Relaxed surfaces of PaKY2O6 (P-3m1)

Miller indices refer to the conventional cell with roughly a = 3.7 Å, c = 11.6 Å. A slab's termination, or an adsorbate's site, needn't be the most stable one. Unless it was free, the lattice is the bulk crystal's, which may come from another functional.

A (01-12) slab (4 K, 24 O, 4 Pa and 8 Y atoms), relaxed in r2SCAN+rVV10:
40
Lattice="3.7076 0 0 0 13.7307 0 0 0 26.1424" pbc="T T F"
O 0 1.891 7.696
O 1.854 12.648 7.955
Y 1.854 3.206 8.465
Pa 0 13.702 8.641
O 0 4.614 8.806
K 1.854 7.012 8.775
O 0 9.195 9.193
O 1.854 1.102 9.397
Y 1.854 10.527 9.442
O 0 11.901 9.824
O 1.854 3.453 10.621
O 0 0.406 11.001
Y 0 4.768 11.157
Pa 1.854 1.478 11.636
O 1.854 6.19 11.586
K 0 8.371 11.71
O 1.854 10.597 11.696
Y 0 12.04 12.141
O 0 2.636 12.268
O 1.854 13.274 12.685
O 0 4.962 13.458
O 1.854 1.869 13.874
Y 1.854 6.196 14.002
O 0 7.639 14.446
K 1.854 9.864 14.432
Pa 0 3.027 14.506
O 0 12.046 14.556
Y 1.854 13.467 14.986
O 1.854 4.099 15.142
O 0 1.052 15.521
O 1.854 6.335 16.318
O 0 3.403 16.746
Y 0 7.709 16.7
O 1.854 9.041 16.95
O 1.854 13.621 17.336
K 0 11.223 17.368
Pa 1.854 4.534 17.501
Y 0 1.299 17.677
O 0 5.588 18.187
O 1.854 2.614 18.446

A (0001) slab (2 K, 12 O, 2 Pa and 4 Y atoms), relaxed in r2SCAN+rVV10:
20
Lattice="3.7076 0 0 0 6.4217 0 0 0 27.6964" pbc="T T F"
K 0 0.101 8.071
O 1.854 5.464 9.574
O 0 2.072 9.75
Y 0 4.238 10.662
Y 1.854 1.107 10.773
O 1.854 3.275 11.609
O 0 6.364 11.653
O 1.854 1.098 13.121
O 0 4.255 13.164
Pa 0 6.409 13.834
Pa 1.854 3.223 13.862
O 1.854 5.378 14.532
O 0 2.113 14.575
O 1.854 3.268 16.043
O 0 6.357 16.087
Y 0 2.104 16.923
Y 1.854 5.394 17.035
O 1.854 1.139 17.947
O 0 4.168 18.122
K 1.854 3.11 19.626

A (01-13) slab (5 K, 30 O, 5 Pa and 10 Y atoms), relaxed in r2SCAN+rVV10 with the first 19 atoms held:
50
Lattice="3.7076 0 0 -1.8538 15.4945 0 0 0 28.3692" pbc="T T F"
O 0 3.216 12.068
O 0 12.879 12.597
O 0 5.724 12.81
Y 1.854 14.381 12.771
K 1.854 10.741 12.927
O 1.854 0.264 13.044
Y 1.854 7.101 13.083
O 0 8.604 13.257
O 1.854 2.772 13.787
Pa 0 3.992 14.185
O 1.854 5.212 14.583
O 1.854 14.875 15.112
Y 1.854 0.883 15.286
O 1.854 7.72 15.325
K 0 12.738 15.442
O 0 2.26 15.559
Y 0 9.097 15.598
O 1.854 10.6 15.772
O 0 4.768 16.301
O 0 1.456 7.667
Y 1.854 3.054 8.217
O 0 4.276 8.382
O 0 14.167 8.577
Pa 1.854 15.375 8.998
O 1.854 1.166 9.527
K 0 8.846 10.241
O 1.854 3.729 10.334
O 1.854 11.093 10.336
Y 0 12.443 10.334
Y 0 5.145 10.511
O 1.854 13.854 10.551
O 1.854 6.636 10.834
O 0 0.788 11.238
Pa 1.854 1.963 11.614
Pa 1.854 6.044 16.664
O 0 7.215 17.144
Y 0 2.911 17.715
O 1.854 1.391 17.756
K 1.854 14.547 17.836
O 0 9.645 17.863
Y 1.854 11.043 18
O 1.854 4.281 18.098
O 0 12.408 18.073
O 1.854 6.853 18.836
Pa 0 8.095 19.33
O 1.854 9.267 19.828
O 0 3.455 20.147
Y 1.854 5.013 20.136
K 1.854 1.618 20.403
O 0 6.365 20.649
